Relaxed structures from a DFT study of SiF3I adsorbed on Si-terminated C49-TiSi2(021) (axes a < c < b)

They can include metastable forms and reference structures, such as a clean host or a free molecule. Learned potentials proposed many of the starting structures, and made any amorphous part.

A slab (F3ISi61Ti30), relaxed in rev-vdW-DF2 with the first 50 atoms held:
95
Lattice="11.7086 0 0 -1.6479 11.592 0 0 0 27.5" pbc="T T F"
Si 1.822 2.099 6
Si 10.859 4.418 6
Si 8.188 6.736 6
Si 5.517 9.055 6
Si 2.845 11.373 6
Si 8.806 2.053 6.371
Si 6.135 4.371 6.371
Si 3.464 6.689 6.371
Si 0.793 9.008 6.371
Si 9.83 11.326 6.371
Ti 7.108 0.096 7.026
Ti 4.437 2.414 7.026
Ti 1.766 4.732 7.026
Ti -0.906 7.051 7.026
Ti 8.132 9.369 7.026
Ti 11.299 2.226 7.299
Ti 8.627 4.544 7.299
Ti 5.956 6.863 7.299
Ti 3.285 9.181 7.299
Ti 0.614 11.499 7.299
Si 9.6 0.269 7.954
Si 6.929 2.587 7.954
Si 4.258 4.906 7.954
Si 1.586 7.224 7.954
Si -1.085 9.543 7.954
Si 4.876 0.222 8.325
Si 2.205 2.541 8.325
Si -0.466 4.859 8.325
Si 8.571 7.177 8.325
Si 5.9 9.496 8.325
Si 0.732 0.844 9.162
Si 9.77 3.162 9.162
Si 7.098 5.481 9.162
Si 4.427 7.799 9.162
Si 1.756 10.117 9.162
Si 7.717 0.797 9.533
Si 5.045 3.115 9.533
Si 2.374 5.434 9.533
Si -0.297 7.752 9.533
Si 8.74 10.07 9.533
Ti 3.347 1.158 10.188
Ti 0.676 3.477 10.188
Ti 9.713 5.795 10.188
Ti 7.042 8.114 10.188
Ti 4.371 10.432 10.188
Ti 10.209 0.97 10.46
Ti 7.538 3.289 10.46
Ti 4.866 5.607 10.46
Ti 2.195 7.926 10.46
Ti -0.476 10.244 10.46
Si 5.843 1.338 11.135
Si 3.173 3.656 11.136
Si 0.501 5.975 11.136
Si 9.539 8.292 11.136
Si 6.869 10.61 11.134
Si 1.148 1.325 11.515
Si 10.186 3.642 11.516
Si 7.515 5.96 11.516
Si 4.844 8.279 11.516
Si 2.172 10.596 11.514
Si 8.716 1.947 12.328
Si 6.044 4.266 12.326
Si 3.373 6.585 12.327
Si 0.701 8.902 12.327
Si 9.739 11.221 12.327
Si 3.923 1.825 12.817
Si 1.254 4.145 12.809
Si 10.291 6.461 12.813
Si 7.62 8.779 12.812
Si 4.954 11.097 12.805
Ti 11.252 2.171 13.339
Ti 8.579 4.488 13.339
Ti 5.908 6.808 13.338
Ti 3.237 9.127 13.336
Ti 0.564 11.444 13.331
Ti 6.46 2.046 13.616
Ti 3.79 4.367 13.616
Ti 1.118 6.686 13.615
Ti 10.156 9.003 13.615
Ti 7.484 11.321 13.614
Si 4.798 0.113 14.346
Si 2.117 2.454 14.365
Si -0.548 4.764 14.366
Si 8.488 7.083 14.367
Si 5.818 9.401 14.367
Si 8.886 2.143 14.645
Si 6.214 4.462 14.643
Si 3.544 6.784 14.644
Si 0.875 9.103 14.644
Si 9.911 11.419 14.644
F 6.021 1.857 17.521
F 4.524 10.882 17.611
I 3.058 0.4 17.976
Si 5.447 0.558 18.223
F 5.832 0.637 19.756

A slab (F3ISi61Ti30), relaxed in rev-vdW-DF2 with the first 50 atoms held:
95
Lattice="11.7086 0 0 -1.6479 11.592 0 0 0 27.5" pbc="T T F"
Si 1.822 2.099 6
Si 10.859 4.418 6
Si 8.188 6.736 6
Si 5.517 9.055 6
Si 2.845 11.373 6
Si 8.806 2.053 6.371
Si 6.135 4.371 6.371
Si 3.464 6.689 6.371
Si 0.793 9.008 6.371
Si 9.83 11.326 6.371
Ti 7.108 0.096 7.026
Ti 4.437 2.414 7.026
Ti 1.766 4.732 7.026
Ti -0.906 7.051 7.026
Ti 8.132 9.369 7.026
Ti 11.299 2.226 7.299
Ti 8.627 4.544 7.299
Ti 5.956 6.863 7.299
Ti 3.285 9.181 7.299
Ti 0.614 11.499 7.299
Si 9.6 0.269 7.954
Si 6.929 2.587 7.954
Si 4.258 4.906 7.954
Si 1.586 7.224 7.954
Si -1.085 9.543 7.954
Si 4.876 0.222 8.325
Si 2.205 2.541 8.325
Si -0.466 4.859 8.325
Si 8.571 7.177 8.325
Si 5.9 9.496 8.325
Si 0.732 0.844 9.162
Si 9.77 3.162 9.162
Si 7.098 5.481 9.162
Si 4.427 7.799 9.162
Si 1.756 10.117 9.162
Si 7.717 0.797 9.533
Si 5.045 3.115 9.533
Si 2.374 5.434 9.533
Si -0.297 7.752 9.533
Si 8.74 10.07 9.533
Ti 3.347 1.158 10.188
Ti 0.676 3.477 10.188
Ti 9.713 5.795 10.188
Ti 7.042 8.114 10.188
Ti 4.371 10.432 10.188
Ti 10.209 0.97 10.46
Ti 7.538 3.289 10.46
Ti 4.866 5.607 10.46
Ti 2.195 7.926 10.46
Ti -0.476 10.244 10.46
Si 5.843 1.338 11.134
Si 3.172 3.656 11.136
Si 0.502 5.974 11.136
Si 9.539 8.293 11.135
Si 6.868 10.61 11.135
Si 1.149 1.323 11.516
Si 10.186 3.642 11.516
Si 7.515 5.959 11.515
Si 4.843 8.279 11.515
Si 2.172 10.598 11.516
Si 8.715 1.949 12.327
Si 6.044 4.266 12.327
Si 3.373 6.584 12.326
Si 0.702 8.903 12.327
Si 9.739 11.221 12.326
Si 3.925 1.824 12.812
Si 1.254 4.142 12.813
Si 10.293 6.461 12.81
Si 7.621 8.777 12.817
Si 4.946 11.104 12.805
Ti 11.25 2.17 13.338
Ti 8.579 4.49 13.339
Ti 5.907 6.806 13.332
Ti 3.239 9.126 13.337
Ti 0.566 11.443 13.339
Ti 6.46 2.048 13.614
Ti 3.789 4.366 13.614
Ti 1.119 6.685 13.615
Ti 10.156 9.004 13.616
Ti 7.483 11.322 13.613
Si 5.809 9.408 14.349
Si 4.793 0.129 14.366
Si 2.122 2.445 14.366
Si -0.549 4.764 14.367
Si 8.496 7.077 14.365
Si 8.885 2.144 14.644
Si 6.214 4.463 14.643
Si 3.545 6.781 14.642
Si 0.875 9.099 14.644
Si 9.909 11.418 14.643
F 3.502 9.389 17.402
F 5.525 10.925 17.781
I 6.296 7.695 17.989
Si 4.83 9.583 18.248
F 4.409 9.758 19.765

A slab (F3ISi61Ti30), relaxed in rev-vdW-DF2 with the first 50 atoms held:
95
Lattice="11.7086 0 0 -1.6479 11.592 0 0 0 27.5" pbc="T T F"
Si 1.822 2.099 6
Si 10.859 4.418 6
Si 8.188 6.736 6
Si 5.517 9.055 6
Si 2.845 11.373 6
Si 8.806 2.053 6.371
Si 6.135 4.371 6.371
Si 3.464 6.689 6.371
Si 0.793 9.008 6.371
Si 9.83 11.326 6.371
Ti 7.108 0.096 7.026
Ti 4.437 2.414 7.026
Ti 1.766 4.732 7.026
Ti -0.906 7.051 7.026
Ti 8.132 9.369 7.026
Ti 11.299 2.226 7.299
Ti 8.627 4.544 7.299
Ti 5.956 6.863 7.299
Ti 3.285 9.181 7.299
Ti 0.614 11.499 7.299
Si 9.6 0.269 7.954
Si 6.929 2.587 7.954
Si 4.258 4.906 7.954
Si 1.586 7.224 7.954
Si -1.085 9.543 7.954
Si 4.876 0.222 8.325
Si 2.205 2.541 8.325
Si -0.466 4.859 8.325
Si 8.571 7.177 8.325
Si 5.9 9.496 8.325
Si 0.732 0.844 9.162
Si 9.77 3.162 9.162
Si 7.098 5.481 9.162
Si 4.427 7.799 9.162
Si 1.756 10.117 9.162
Si 7.717 0.797 9.533
Si 5.045 3.115 9.533
Si 2.374 5.434 9.533
Si -0.297 7.752 9.533
Si 8.74 10.07 9.533
Ti 3.347 1.158 10.188
Ti 0.676 3.477 10.188
Ti 9.713 5.795 10.188
Ti 7.042 8.114 10.188
Ti 4.371 10.432 10.188
Ti 10.209 0.97 10.46
Ti 7.538 3.289 10.46
Ti 4.866 5.607 10.46
Ti 2.195 7.926 10.46
Ti -0.476 10.244 10.46
Si 5.843 1.338 11.136
Si 3.173 3.655 11.136
Si 0.503 5.973 11.134
Si 9.538 8.293 11.135
Si 6.868 10.611 11.136
Si 1.149 1.323 11.516
Si 10.187 3.642 11.516
Si 7.515 5.96 11.514
Si 4.843 8.28 11.515
Si 2.172 10.597 11.516
Si 8.715 1.948 12.327
Si 6.044 4.266 12.327
Si 3.373 6.585 12.327
Si 0.702 8.903 12.328
Si 9.739 11.221 12.326
Si 3.925 1.824 12.813
Si 1.254 4.143 12.812
Si 10.297 6.46 12.805
Si 7.617 8.78 12.817
Si 4.948 11.101 12.809
Ti 11.251 2.171 13.338
Ti 8.58 4.49 13.336
Ti 5.906 6.807 13.331
Ti 3.238 9.127 13.339
Ti 0.565 11.443 13.339
Ti 6.461 2.049 13.615
Ti 3.79 4.366 13.615
Ti 1.119 6.684 13.614
Ti 10.155 9.002 13.616
Ti 7.484 11.322 13.616
Si 8.492 7.069 14.345
Si 4.795 0.127 14.366
Si 2.122 2.446 14.367
Si -0.547 4.764 14.366
Si 5.811 9.409 14.364
Si 8.886 2.147 14.644
Si 6.217 4.466 14.644
Si 3.545 6.782 14.644
Si 0.872 9.098 14.645
Si 9.909 11.417 14.643
F 9.786 8.774 17.514
F 9.847 6.204 17.608
I 6.776 7.422 17.981
Si 9.169 7.497 18.22
F 9.563 7.565 19.752

A slab (F3ISi61Ti30), relaxed in rev-vdW-DF2 with the first 50 atoms held:
95
Lattice="11.7086 0 0 -1.6479 11.592 0 0 0 27.5" pbc="T T F"
Si 1.822 2.099 6
Si 10.859 4.418 6
Si 8.188 6.736 6
Si 5.517 9.055 6
Si 2.845 11.373 6
Si 8.806 2.053 6.371
Si 6.135 4.371 6.371
Si 3.464 6.689 6.371
Si 0.793 9.008 6.371
Si 9.83 11.326 6.371
Ti 7.108 0.096 7.026
Ti 4.437 2.414 7.026
Ti 1.766 4.732 7.026
Ti -0.906 7.051 7.026
Ti 8.132 9.369 7.026
Ti 11.299 2.226 7.299
Ti 8.627 4.544 7.299
Ti 5.956 6.863 7.299
Ti 3.285 9.181 7.299
Ti 0.614 11.499 7.299
Si 9.6 0.269 7.954
Si 6.929 2.587 7.954
Si 4.258 4.906 7.954
Si 1.586 7.224 7.954
Si -1.085 9.543 7.954
Si 4.876 0.222 8.325
Si 2.205 2.541 8.325
Si -0.466 4.859 8.325
Si 8.571 7.177 8.325
Si 5.9 9.496 8.325
Si 0.732 0.844 9.162
Si 9.77 3.162 9.162
Si 7.098 5.481 9.162
Si 4.427 7.799 9.162
Si 1.756 10.117 9.162
Si 7.717 0.797 9.533
Si 5.045 3.115 9.533
Si 2.374 5.434 9.533
Si -0.297 7.752 9.533
Si 8.74 10.07 9.533
Ti 3.347 1.158 10.188
Ti 0.676 3.477 10.188
Ti 9.713 5.795 10.188
Ti 7.042 8.114 10.188
Ti 4.371 10.432 10.188
Ti 10.209 0.97 10.46
Ti 7.538 3.289 10.46
Ti 4.866 5.607 10.46
Ti 2.195 7.926 10.46
Ti -0.476 10.244 10.46
Si 5.844 1.338 11.136
Si 3.172 3.656 11.136
Si 0.502 5.973 11.136
Si 9.54 8.292 11.135
Si 6.867 10.611 11.135
Si 1.149 1.324 11.516
Si 10.186 3.642 11.516
Si 7.515 5.96 11.516
Si 4.844 8.279 11.515
Si 2.171 10.598 11.515
Si 8.715 1.947 12.326
Si 6.044 4.266 12.326
Si 3.373 6.584 12.325
Si 0.701 8.903 12.327
Si 9.74 11.221 12.327
Si 3.925 1.825 12.812
Si 1.254 4.143 12.813
Si 10.291 6.461 12.812
Si 7.624 8.778 12.807
Si 4.947 11.098 12.815
Ti 11.251 2.17 13.338
Ti 8.578 4.489 13.339
Ti 5.907 6.809 13.337
Ti 3.236 9.125 13.332
Ti 0.566 11.444 13.339
Ti 6.462 2.048 13.616
Ti 3.79 4.367 13.615
Ti 1.118 6.685 13.614
Ti 10.155 9.002 13.614
Ti 7.485 11.321 13.613
Si 4.791 0.131 14.366
Si 2.122 2.445 14.366
Si -0.549 4.764 14.366
Si 8.49 7.081 14.366
Si 5.824 9.395 14.352
Si 8.887 2.144 14.643
Si 6.214 4.464 14.643
Si 3.542 6.781 14.641
Si 0.873 9.099 14.643
Si 9.909 11.417 14.644
F 6.175 6.944 17.395
F 7.25 9.236 17.831
I 3.927 9.309 18.006
Si 6.079 8.265 18.267
F 6.321 7.859 19.777

A slab (F3ISi61Ti30), relaxed in rev-vdW-DF2 with the first 50 atoms held:
95
Lattice="11.7086 0 0 -1.6479 11.592 0 0 0 27.5" pbc="T T F"
Si 1.822 2.099 6
Si 10.859 4.418 6
Si 8.188 6.736 6
Si 5.517 9.055 6
Si 2.845 11.373 6
Si 8.806 2.053 6.371
Si 6.135 4.371 6.371
Si 3.464 6.689 6.371
Si 0.793 9.008 6.371
Si 9.83 11.326 6.371
Ti 7.108 0.096 7.026
Ti 4.437 2.414 7.026
Ti 1.766 4.732 7.026
Ti -0.906 7.051 7.026
Ti 8.132 9.369 7.026
Ti 11.299 2.226 7.299
Ti 8.627 4.544 7.299
Ti 5.956 6.863 7.299
Ti 3.285 9.181 7.299
Ti 0.614 11.499 7.299
Si 9.6 0.269 7.954
Si 6.929 2.587 7.954
Si 4.258 4.906 7.954
Si 1.586 7.224 7.954
Si -1.085 9.543 7.954
Si 4.876 0.222 8.325
Si 2.205 2.541 8.325
Si -0.466 4.859 8.325
Si 8.571 7.177 8.325
Si 5.9 9.496 8.325
Si 0.732 0.844 9.162
Si 9.77 3.162 9.162
Si 7.098 5.481 9.162
Si 4.427 7.799 9.162
Si 1.756 10.117 9.162
Si 7.717 0.797 9.533
Si 5.045 3.115 9.533
Si 2.374 5.434 9.533
Si -0.297 7.752 9.533
Si 8.74 10.07 9.533
Ti 3.347 1.158 10.188
Ti 0.676 3.477 10.188
Ti 9.713 5.795 10.188
Ti 7.042 8.114 10.188
Ti 4.371 10.432 10.188
Ti 10.209 0.97 10.46
Ti 7.538 3.289 10.46
Ti 4.866 5.607 10.46
Ti 2.195 7.926 10.46
Ti -0.476 10.244 10.46
Si 5.843 1.337 11.135
Si 3.172 3.657 11.135
Si 0.501 5.975 11.136
Si 9.539 8.292 11.136
Si 6.869 10.61 11.135
Si 1.147 1.324 11.515
Si 10.186 3.642 11.516
Si 7.515 5.96 11.516
Si 4.844 8.278 11.515
Si 2.172 10.597 11.514
Si 8.716 1.948 12.327
Si 6.044 4.265 12.327
Si 3.373 6.585 12.327
Si 0.701 8.903 12.327
Si 9.739 11.221 12.327
Si 3.922 1.828 12.815
Si 1.253 4.145 12.81
Si 10.291 6.462 12.813
Si 7.621 8.78 12.812
Si 4.955 11.095 12.807
Ti 11.251 2.171 13.338
Ti 8.579 4.489 13.338
Ti 5.908 6.808 13.339
Ti 3.238 9.127 13.335
Ti 0.565 11.444 13.333
Ti 6.461 2.046 13.613
Ti 3.789 4.368 13.615
Ti 1.118 6.686 13.615
Ti 10.156 9.004 13.615
Ti 7.486 11.321 13.615
Si 4.795 0.12 14.343
Si 2.115 2.452 14.364
Si -0.549 4.764 14.367
Si 8.488 7.083 14.366
Si 5.821 9.398 14.366
Si 8.885 2.143 14.644
Si 6.214 4.46 14.644
Si 3.543 6.784 14.644
Si 0.874 9.103 14.644
Si 9.912 11.419 14.644
F 3.542 9.942 17.494
F 6.862 0.298 17.598
I 3.714 1.282 18.018
Si 3.88 11.309 18.223
F 4.167 10.979 19.744
